Relaxed structures: P63/mmc PtSb(10-11) on F-43m BP(100)

3 cells of PtSb(10-11) on 8 of BP(100), with [01-1-1] along [001]; the film is strained by +2.6% and −2.9% in the plane and +0.8% along its normal. The learned potential PET-MAD placed the film on the substrate, for up to three pairs of terminations. DFT then relaxed up to 6 Å on each side of the interface, with the rest of the substrate held and the rest of the film rigid, and the same atoms of each slab alone.

The interface (80 B, 80 P, 24 Pt and 24 Sb atoms), relaxed in r2SCAN+rVV10:
208
Lattice="6.4021 6.4021 0 -6.4021 6.4021 0 0 0 48" pbc="T T F"
B 3.195 3.197 7.44
B -0.006 6.398 7.44
B 6.396 6.398 7.44
B 3.195 9.599 7.44
P -0.001 1.741 7.714
P 0.002 4.653 7.717
P -3.202 4.942 7.714
P 3.2 4.942 7.714
P -3.199 7.854 7.717
P 3.203 7.854 7.717
P -0.001 8.143 7.714
P 0.002 11.055 7.717
B -1.598 1.602 8.913
B 1.6 1.599 8.91
B -4.799 4.803 8.913
B -1.601 4.8 8.91
B 1.603 4.803 8.913
B 4.801 4.8 8.91
B -1.598 8.004 8.913
B 1.6 8.001 8.91
P -1.596 3.201 10.056
P 1.599 3.201 10.055
P -4.797 6.402 10.056
P -1.602 6.402 10.055
P 1.605 6.402 10.056
P 4.8 6.402 10.055
P -1.596 9.603 10.056
P 1.599 9.603 10.055
B 0 0 11.18
B -3.201 3.201 11.18
B 0.001 3.202 11.181
B 3.201 3.201 11.18
B -3.2 6.403 11.181
B 0 6.402 11.18
B 3.202 6.403 11.181
B 0.001 9.604 11.181
P 0 1.601 12.311
P -3.201 4.802 12.311
P 0 4.802 12.311
P 3.201 4.802 12.311
P -3.201 8.003 12.311
P 0 8.003 12.311
P 3.201 8.003 12.311
P 0 11.204 12.311
B -1.601 1.601 13.443
B 1.6 1.601 13.443
B -4.802 4.802 13.443
B -1.6 4.802 13.443
B 1.601 4.802 13.443
B 4.802 4.802 13.443
B -1.601 8.003 13.443
B 1.601 8.003 13.443
P -1.601 3.201 14.575
P 1.6 3.201 14.575
P -4.802 6.402 14.575
P -1.601 6.402 14.575
P 1.6 6.402 14.575
P 4.802 6.402 14.575
P -1.601 9.603 14.575
P 1.601 9.603 14.575
B 0 0 15.707
B -3.201 3.201 15.707
B 0 3.201 15.707
B 3.201 3.201 15.707
B -3.201 6.402 15.707
B 0 6.402 15.707
B 3.201 6.402 15.707
B 0 9.603 15.707
P 0 1.601 16.838
P -3.201 4.802 16.838
P 0 4.802 16.838
P 3.201 4.802 16.838
P -3.201 8.003 16.838
P 0 8.003 16.838
P 3.201 8.003 16.838
P 0 11.204 16.838
B -1.601 1.601 17.97
B 1.601 1.601 17.97
B -4.802 4.802 17.97
B -1.6 4.802 17.97
B 1.601 4.802 17.97
B 4.802 4.802 17.97
B -1.601 8.003 17.97
B 1.601 8.003 17.97
P -1.601 3.201 19.102
P 1.6 3.201 19.102
P -4.802 6.402 19.102
P -1.601 6.402 19.102
P 1.6 6.402 19.102
P 4.802 6.402 19.102
P -1.601 9.603 19.102
P 1.601 9.603 19.102
B 0 0 20.234
B -3.201 3.201 20.234
B 0 3.201 20.234
B 3.201 3.201 20.234
B -3.201 6.402 20.234
B 0 6.402 20.234
B 3.201 6.402 20.234
B 0 9.603 20.234
P 0 1.601 21.365
P -3.201 4.802 21.365
P 0 4.802 21.365
P 3.201 4.802 21.365
P -3.201 8.003 21.365
P 0 8.003 21.365
P 3.201 8.003 21.365
P 0 11.204 21.365
B -1.601 1.601 22.497
B 1.6 1.601 22.497
B -4.802 4.802 22.497
B -1.6 4.802 22.497
B 1.601 4.802 22.497
B 4.802 4.802 22.497
B -1.601 8.003 22.497
B 1.601 8.003 22.497
P -1.601 3.202 23.627
P 1.6 3.198 23.625
P -4.796 6.4 23.642
P -1.595 6.401 23.637
P 1.6 6.4 23.626
P 4.797 6.4 23.627
P -1.598 9.607 23.629
P 1.604 9.611 23.625
B -3.202 3.208 24.758
B -0.001 3.203 24.756
B 3.199 3.199 24.753
B -3.185 6.402 24.787
B 0.011 6.4 24.768
B 3.195 6.402 24.76
B 6.392 6.398 24.76
B 0.01 9.613 24.757
P -0.012 1.601 25.875
P -3.176 4.789 25.92
P 0.01 4.792 25.904
P 3.18 4.797 25.884
P -3.18 8.019 25.906
P 0.023 8.017 25.879
P 3.181 8.007 25.884
P 0.002 11.207 25.904
B -1.626 1.626 26.995
B 1.581 1.608 26.994
B -4.785 4.807 27.039
B 4.766 4.766 27.008
B -1.534 8.02 27.032
B 1.602 7.996 27.046
B -1.56 4.793 27.078
B 1.606 4.807 27.058
P 4.64 6.4 28.033
P -4.684 6.434 28.121
P -1.547 3.159 28.221
P 1.575 3.182 28.16
P -1.501 6.429 28.161
P 1.444 6.404 28.216
P -1.556 9.614 28.213
P 1.578 9.603 28.17
B 3.104 6.42 29.189
B -3.104 6.806 29.178
B 0.067 3.073 29.296
B 0.053 9.701 29.287
Pt -3.203 3.578 29.724
Pt -3.207 9 29.696
Sb 6.202 6.388 30.009
Sb -0.887 4.264 31.073
Pt 3.776 6.436 31.067
Sb -0.874 8.5 31.075
Pt 0.863 10.71 31.147
Pt 0.868 2.047 31.174
Sb -3.721 6.359 31.333
Pt 0.824 6.372 31.518
Sb 2.463 4.256 31.688
Sb 2.401 8.536 31.78
Pt -1.456 2.212 32.834
Pt -1.442 10.572 32.832
Pt -1.551 6.402 32.877
Sb 0.934 2.066 34.038
Sb 0.926 10.74 34.073
Sb 0.835 6.397 34.227
Pt 2.623 4.263 34.379
Sb 4.455 6.391 34.439
Pt 2.643 8.538 34.427
Pt -3.686 6.399 34.487
Sb -2.004 4.242 34.614
Sb -2.016 8.56 34.618
Pt 0.374 4.273 35.886
Pt -6.028 6.407 35.886
Pt 0.374 8.541 35.886
Sb 2.733 4.272 37.224
Sb -3.669 6.406 37.224
Sb 2.733 8.54 37.224
Pt -1.912 4.274 37.428
Pt 4.49 6.408 37.428
Pt -1.912 8.542 37.428
Sb -0.178 2.139 37.586
Sb -0.178 6.407 37.586
Sb -0.178 10.675 37.586
Pt -4.209 4.267 38.938
Pt 2.193 6.401 38.938
Pt -4.209 8.535 38.938
Pt -0.253 2.132 40.208
Sb -1.815 4.268 40.23
Pt -0.253 6.4 40.208
Sb 4.587 6.402 40.23
Sb -1.815 8.536 40.23
Pt -0.253 10.668 40.208
Sb 1.478 4.269 40.62
Sb -4.924 6.403 40.62
Sb 1.478 8.537 40.62

The strained slab of P63/mmc PtSb(10-11) alone (24 Pt and 24 Sb atoms), relaxed in r2SCAN+rVV10:
48
Lattice="6.4021 6.4021 0 -6.4021 6.4021 0 0 0 24" pbc="T T F"
Pt -3.139 4.408 6.86
Sb 6.066 6.417 6.88
Pt -3.139 8.426 6.858
Sb -0.747 4.313 7.671
Sb -0.747 8.521 7.672
Pt 0.8 2.104 8.035
Sb 2.564 4.207 8.021
Sb 2.564 8.627 8.021
Pt 0.799 10.732 8.036
Pt 3.873 6.417 8.136
Pt 0.965 6.417 8.162
Sb -3.878 6.418 8.259
Pt -1.465 2.276 9.487
Pt -1.434 6.419 9.528
Pt -1.466 10.559 9.487
Sb 0.87 2.139 10.755
Pt 2.572 4.236 10.808
Sb 0.924 6.419 10.823
Pt 2.572 8.602 10.807
Sb 0.87 10.698 10.756
Pt -3.746 6.418 11.001
Sb 4.369 6.418 11.092
Sb -1.992 4.277 11.193
Sb -1.993 8.559 11.194
Pt 0.414 4.285 12.485
Pt -5.988 6.419 12.485
Pt 0.414 8.553 12.485
Sb 2.772 4.284 13.823
Sb -3.63 6.418 13.823
Sb 2.772 8.552 13.823
Pt -1.873 4.286 14.027
Pt 4.529 6.42 14.027
Pt -1.873 8.554 14.027
Sb -0.139 2.15 14.185
Sb -0.139 6.419 14.185
Sb -0.139 10.687 14.185
Pt -4.17 4.279 15.538
Pt 2.232 6.413 15.538
Pt -4.17 8.547 15.538
Pt -0.213 2.143 16.808
Sb -1.776 4.279 16.83
Pt -0.213 6.411 16.808
Sb 4.626 6.413 16.83
Sb -1.776 8.547 16.83
Pt -0.213 10.679 16.808
Sb 1.518 4.28 17.22
Sb -4.884 6.414 17.22
Sb 1.518 8.549 17.22

The interface (80 B, 80 P, 24 Pt and 24 Sb atoms), relaxed in r2SCAN+rVV10:
208
Lattice="6.4021 6.4021 0 -6.4021 6.4021 0 0 0 48" pbc="T T F"
P 0.001 4.794 6.713
P -3.2 7.995 6.713
P 3.202 7.995 6.713
P 0.001 11.196 6.713
B -1.128 4.801 8.182
B 1.129 4.803 8.186
B -4.329 8.002 8.182
B -2.072 8.004 8.186
B 2.073 8.002 8.182
B 4.33 8.004 8.186
B -1.128 11.203 8.182
B 1.129 11.205 8.186
P -1.6 3.201 9.162
P 1.602 3.201 9.16
P -4.801 6.402 9.162
P -1.599 6.402 9.16
P 1.602 6.402 9.162
P 4.803 6.402 9.16
P -1.599 9.603 9.162
P 1.602 9.603 9.16
B 0.001 0.044 10.316
B -3.2 3.245 10.316
B 0.001 3.156 10.317
B 3.202 3.245 10.316
B -3.2 6.357 10.317
B 0.001 6.446 10.316
B 3.202 6.357 10.317
B 0.001 9.558 10.317
P 0.001 4.801 11.428
P -3.2 8.002 11.428
P 3.202 8.002 11.428
P 0.001 11.203 11.428
P 0 1.599 11.467
P -3.201 4.801 11.467
P 3.201 4.801 11.467
P 0 8.002 11.467
B -1.601 1.601 12.579
B 1.6 1.601 12.579
B -4.802 4.802 12.579
B -1.6 4.802 12.579
B 1.601 4.802 12.579
B 4.802 4.802 12.579
B -1.601 8.003 12.579
B 1.601 8.003 12.579
P -1.601 3.201 13.711
P 1.6 3.201 13.711
P -4.802 6.402 13.711
P -1.601 6.402 13.711
P 1.6 6.402 13.711
P 4.802 6.402 13.711
P -1.601 9.603 13.711
P 1.601 9.603 13.711
B 0 0 14.842
B -3.201 3.201 14.842
B 0 3.201 14.842
B 3.201 3.201 14.842
B -3.201 6.402 14.842
B 0 6.402 14.842
B 3.201 6.402 14.842
B 0 9.603 14.842
P 0 1.601 15.974
P -3.201 4.802 15.974
P 0 4.802 15.974
P 3.201 4.802 15.974
P -3.201 8.003 15.974
P 0 8.003 15.974
P 3.201 8.003 15.974
P 0 11.204 15.974
B -1.601 1.601 17.106
B 1.601 1.601 17.106
B -4.802 4.802 17.106
B -1.6 4.802 17.106
B 1.601 4.802 17.106
B 4.802 4.802 17.106
B -1.601 8.003 17.106
B 1.601 8.003 17.106
P -1.601 3.201 18.238
P 1.6 3.201 18.238
P -4.802 6.402 18.238
P -1.601 6.402 18.238
P 1.6 6.402 18.238
P 4.802 6.402 18.238
P -1.601 9.603 18.238
P 1.601 9.603 18.238
B 0 0 19.369
B -3.201 3.201 19.369
B 0 3.201 19.369
B 3.201 3.201 19.369
B -3.201 6.402 19.369
B 0 6.402 19.369
B 3.201 6.402 19.369
B 0 9.603 19.369
P 0 1.601 20.501
P -3.201 4.802 20.501
P 0 4.802 20.501
P 3.201 4.802 20.501
P -3.201 8.003 20.501
P 0 8.003 20.501
P 3.201 8.003 20.501
P 0 11.204 20.501
B -1.601 1.601 21.633
B 1.6 1.601 21.633
B -4.802 4.802 21.633
B -1.6 4.802 21.633
B 1.601 4.802 21.633
B 4.802 4.802 21.633
B -1.601 8.003 21.633
B 1.601 8.003 21.633
P -1.601 3.201 22.765
P 1.6 3.201 22.765
P -4.802 6.402 22.765
P -1.601 6.402 22.765
P 1.6 6.402 22.765
P 4.802 6.402 22.765
P -1.601 9.603 22.765
P 1.601 9.603 22.765
B -3.196 3.215 23.89
B -0.007 3.199 23.902
B 3.204 3.212 23.89
B -3.202 6.389 23.894
B -0.006 6.406 23.898
B 3.209 6.388 23.889
B -0.004 9.611 23.903
B -0.003 12.794 23.901
P 0.002 1.584 25.023
P -0.015 4.806 25.039
P -3.202 8.003 24.982
P -0.001 8.013 25.022
P 3.21 8.002 24.973
P -3.208 4.801 25.066
P 3.223 4.798 25.057
P -0.014 11.204 25.067
B 1.595 4.812 26.136
B -4.776 7.998 26.12
B -1.637 8.02 26.114
B 1.644 8.011 26.098
B 4.779 7.973 26.112
B -1.602 4.809 26.221
B 1.573 11.196 26.205
B -1.584 11.192 26.271
P 1.627 3.212 27.244
P 1.629 6.422 27.235
P -1.618 3.123 27.283
P -4.796 6.419 27.323
P -1.625 6.492 27.316
P 1.601 9.562 27.315
P 4.761 6.447 27.384
P -1.62 9.523 27.393
B 0.025 2.817 28.179
B 0.036 6.905 28.156
B 0.002 0.463 28.29
B 0.019 8.96 28.29
B 3.208 9.536 28.424
B 3.131 3.197 28.489
B 3.118 6.439 28.511
B -3.213 6.52 28.494
P -2.88 4.814 29.385
P 0.437 1.725 29.625
P 3.277 4.805 29.609
P 0.49 7.759 29.733
Pt 2.82 8.03 29.922
Pt -3.648 8.083 29.936
Pt -4.309 4.37 31.054
Sb -1.658 4.587 31.68
Sb 1.706 4.593 31.742
Pt -0.045 2.348 31.837
Sb 4.478 6.68 31.793
Sb -1.824 8.814 31.771
Pt 0.013 6.791 31.89
Sb -4.794 6.631 32.298
Pt -0.204 10.969 32.306
Sb 1.627 8.744 32.529
Pt 3.782 4.504 33.475
Pt -2.35 6.732 33.518
Pt 4.094 8.686 33.657
Sb 0.075 2.399 34.771
Sb -0.002 6.603 34.836
Sb -0.169 10.92 34.927
Pt -4.697 6.609 35.045
Pt 1.758 4.512 35.199
Pt 1.743 8.816 35.183
Sb -2.904 4.528 35.287
Sb 3.478 6.623 35.314
Sb -2.929 8.77 35.273
Pt -0.542 4.498 36.609
Pt 5.86 6.633 36.609
Pt -0.542 8.767 36.609
Sb 1.817 4.497 37.947
Sb -4.585 6.631 37.947
Sb 1.817 8.765 37.947
Pt -2.828 4.499 38.151
Pt 3.574 6.633 38.151
Pt -2.828 8.767 38.151
Sb -1.094 2.364 38.309
Sb -1.094 6.632 38.309
Sb -1.094 10.9 38.309
Pt 1.277 2.358 39.662
Pt 1.277 6.626 39.662
Pt 1.277 10.894 39.662
Pt -1.169 2.357 40.932
Pt -1.169 6.625 40.932
Pt -1.169 10.893 40.932
Sb -2.731 4.493 40.954
Sb 3.671 6.627 40.954
Sb -2.731 8.761 40.954
Sb 0.563 4.494 41.344
Sb -5.84 6.628 41.344
Sb 0.563 8.762 41.344

The interface (80 B, 80 P, 24 Pt and 24 Sb atoms), relaxed in r2SCAN+rVV10:
208
Lattice="6.4021 6.4021 0 -6.4021 6.4021 0 0 0 48" pbc="T T F"
B 3.195 3.197 7.26
B -0.006 6.398 7.26
B 6.396 6.398 7.26
B 3.195 9.599 7.26
P -0.001 1.741 7.535
P 0.002 4.653 7.538
P -3.202 4.942 7.535
P 3.2 4.942 7.535
P -3.199 7.854 7.538
P 3.203 7.854 7.538
P -0.001 8.143 7.535
P 0.002 11.055 7.538
B -1.598 1.602 8.733
B 1.6 1.599 8.731
B -4.799 4.803 8.733
B -1.601 4.8 8.731
B 1.603 4.803 8.733
B 4.801 4.8 8.731
B -1.598 8.004 8.733
B 1.6 8.001 8.731
P -1.596 3.201 9.877
P 1.599 3.201 9.875
P -4.797 6.402 9.877
P -1.602 6.402 9.875
P 1.605 6.402 9.877
P 4.8 6.402 9.875
P -1.596 9.603 9.877
P 1.599 9.603 9.875
B 0 0 11.001
B -3.201 3.201 11.001
B 0.001 3.202 11.002
B 3.201 3.201 11.001
B -3.2 6.403 11.002
B 0 6.402 11.001
B 3.202 6.403 11.002
B 0.001 9.604 11.002
P 0 1.601 12.132
P -3.201 4.802 12.132
P 0 4.802 12.132
P 3.201 4.802 12.132
P -3.201 8.003 12.132
P 0 8.003 12.132
P 3.201 8.003 12.132
P 0 11.204 12.132
B -1.601 1.601 13.264
B 1.6 1.601 13.264
B -4.802 4.802 13.264
B -1.6 4.802 13.264
B 1.601 4.802 13.264
B 4.802 4.802 13.264
B -1.601 8.003 13.264
B 1.601 8.003 13.264
P -1.601 3.201 14.395
P 1.6 3.201 14.395
P -4.802 6.402 14.395
P -1.601 6.402 14.395
P 1.6 6.402 14.395
P 4.802 6.402 14.395
P -1.601 9.603 14.395
P 1.601 9.603 14.395
B 0 0 15.527
B -3.201 3.201 15.527
B 0 3.201 15.527
B 3.201 3.201 15.527
B -3.201 6.402 15.527
B 0 6.402 15.527
B 3.201 6.402 15.527
B 0 9.603 15.527
P 0 1.601 16.659
P -3.201 4.802 16.659
P 0 4.802 16.659
P 3.201 4.802 16.659
P -3.201 8.003 16.659
P 0 8.003 16.659
P 3.201 8.003 16.659
P 0 11.204 16.659
B -1.601 1.601 17.791
B 1.601 1.601 17.791
B -4.802 4.802 17.791
B -1.6 4.802 17.791
B 1.601 4.802 17.791
B 4.802 4.802 17.791
B -1.601 8.003 17.791
B 1.601 8.003 17.791
P -1.601 3.201 18.922
P 1.6 3.201 18.922
P -4.802 6.402 18.922
P -1.601 6.402 18.922
P 1.6 6.402 18.922
P 4.802 6.402 18.922
P -1.601 9.603 18.922
P 1.601 9.603 18.922
B 0 0 20.054
B -3.201 3.201 20.054
B 0 3.201 20.054
B 3.201 3.201 20.054
B -3.201 6.402 20.054
B 0 6.402 20.054
B 3.201 6.402 20.054
B 0 9.603 20.054
P 0 1.601 21.186
P -3.201 4.802 21.186
P 0 4.802 21.186
P 3.201 4.802 21.186
P -3.201 8.003 21.186
P 0 8.003 21.186
P 3.201 8.003 21.186
P 0 11.204 21.186
B -1.601 1.601 22.317
B 1.6 1.601 22.317
B -4.802 4.802 22.317
B -1.6 4.802 22.317
B 1.601 4.802 22.317
B 4.802 4.802 22.317
B -1.601 8.003 22.317
B 1.601 8.003 22.317
P -1.603 3.2 23.449
P 1.595 3.198 23.449
P -1.597 9.601 23.448
P 1.602 9.602 23.449
P -4.798 6.405 23.451
P -1.605 6.405 23.451
P 1.593 6.404 23.451
P 4.808 6.404 23.451
B -3.202 3.201 24.583
B -0.009 3.198 24.584
B -6.389 6.413 24.59
B -3.202 6.396 24.593
B -0.015 6.413 24.591
B 3.2 6.399 24.567
B -3.202 9.6 24.57
B 0.007 9.6 24.584
P -0.003 1.612 25.745
P -3.202 4.8 25.74
P -0.022 4.801 25.7
P 3.2 4.8 25.687
P -3.202 8.001 25.711
P 0 8.014 25.745
P 3.2 7.996 25.696
P 0.019 11.204 25.701
B 1.571 4.818 26.793
B -1.574 11.221 26.793
B -1.591 4.783 26.886
B -4.774 8.021 26.877
B -1.631 8.021 26.877
B 1.636 7.973 26.858
B 4.764 7.973 26.859
B 1.589 11.185 26.886
P -1.648 3.168 28.013
P 1.617 3.286 27.973
P -4.76 6.395 27.993
P -1.644 6.395 27.993
P 1.611 6.375 27.951
P 4.788 6.376 27.952
P 1.645 9.57 28.013
P -1.62 9.688 27.974
B 0.012 2.918 28.873
B -0.015 9.32 28.872
B 3.199 6.076 28.994
B -3.202 6.514 29.098
Pt 3.199 3.924 29.562
Sb 0.596 1.083 30.169
Sb -0.601 7.487 30.171
Pt -1.224 3.345 30.543
Pt 1.22 9.748 30.543
Sb 3.199 7.669 30.677
Pt -3.204 7.794 30.761
Sb -3.203 5.012 30.977
Sb 1.108 4.552 31.076
Sb -1.112 10.954 31.077
Pt 1.053 6.967 32.156
Pt 5.344 6.967 32.155
Sb -3.205 9.096 33.255
Sb -1.073 2.967 33.404
Sb 1.066 9.369 33.404
Pt -3.204 4.818 33.637
Pt 1.19 4.623 33.734
Pt -1.195 11.025 33.735
Sb -5.389 6.358 33.947
Sb -1.019 6.358 33.947
Sb 3.198 6.426 33.914
Pt 1.115 2.345 35.133
Pt -1.124 8.747 35.133
Pt 3.197 8.816 35.114
Sb -3.203 4.784 36.475
Sb 1.065 4.784 36.475
Sb -1.069 11.186 36.475
Pt -5.338 6.526 36.699
Pt -1.07 6.526 36.699
Pt 3.198 6.526 36.699
Sb -1.071 1.867 36.887
Sb -3.205 8.269 36.887
Sb 1.063 8.269 36.887
Pt -1.071 4.231 38.192
Pt 3.197 4.231 38.192
Pt 1.063 10.634 38.192
Sb -5.349 6.627 39.489
Sb -1.081 6.627 39.489
Sb 3.188 6.627 39.489
Pt -1.083 1.954 39.641
Pt -3.217 8.356 39.641
Pt 1.051 8.356 39.641
Sb -3.215 3.518 40.065
Sb 1.053 3.518 40.065
Sb -1.081 9.92 40.065
Pt -3.214 5.922 40.774
Pt 1.054 5.922 40.774
Pt 5.322 5.922 40.774

The strained slab of P63/mmc PtSb(10-11) alone (24 Pt and 24 Sb atoms), relaxed in r2SCAN+rVV10:
48
Lattice="6.4021 6.4021 0 -6.4021 6.4021 0 0 0 24" pbc="T T F"
Sb 1.061 1.272 6.798
Sb -1.073 7.674 6.798
Sb 3.196 7.674 6.798
Sb -3.206 4.54 7.188
Sb 1.063 4.54 7.188
Sb -1.072 10.942 7.188
Pt -1.071 2.969 7.32
Pt -3.205 9.371 7.32
Pt 1.063 9.371 7.32
Pt -3.209 6.903 8.503
Pt 1.06 6.903 8.503
Pt 5.328 6.903 8.504
Sb -1.073 2.853 9.922
Sb -3.207 9.255 9.922
Sb 1.061 9.255 9.922
Pt -3.206 4.591 9.987
Pt 1.062 4.591 9.987
Pt -1.072 10.993 9.987
Sb -5.341 6.377 10.195
Sb -1.073 6.377 10.195
Sb 3.195 6.377 10.195
Pt 1.06 2.356 11.582
Pt -1.073 8.758 11.582
Pt 3.195 8.758 11.582
Sb -3.205 4.759 12.869
Sb 1.063 4.759 12.869
Sb -1.071 11.161 12.869
Pt -5.34 6.5 13.094
Pt -1.072 6.5 13.094
Pt 3.196 6.5 13.094
Sb -1.073 1.842 13.282
Sb -3.207 8.244 13.282
Sb 1.061 8.244 13.282
Pt -1.073 4.206 14.587
Pt 3.195 4.206 14.587
Pt 1.061 10.608 14.587
Sb -5.351 6.602 15.883
Sb -1.082 6.602 15.883
Sb 3.186 6.602 15.883
Pt -1.085 1.928 16.036
Pt -3.219 8.33 16.036
Pt 1.049 8.33 16.036
Sb -3.217 3.492 16.46
Sb 1.051 3.492 16.46
Sb -1.083 9.894 16.46
Pt -3.216 5.897 17.169
Pt 1.052 5.897 17.169
Pt 5.32 5.897 17.169
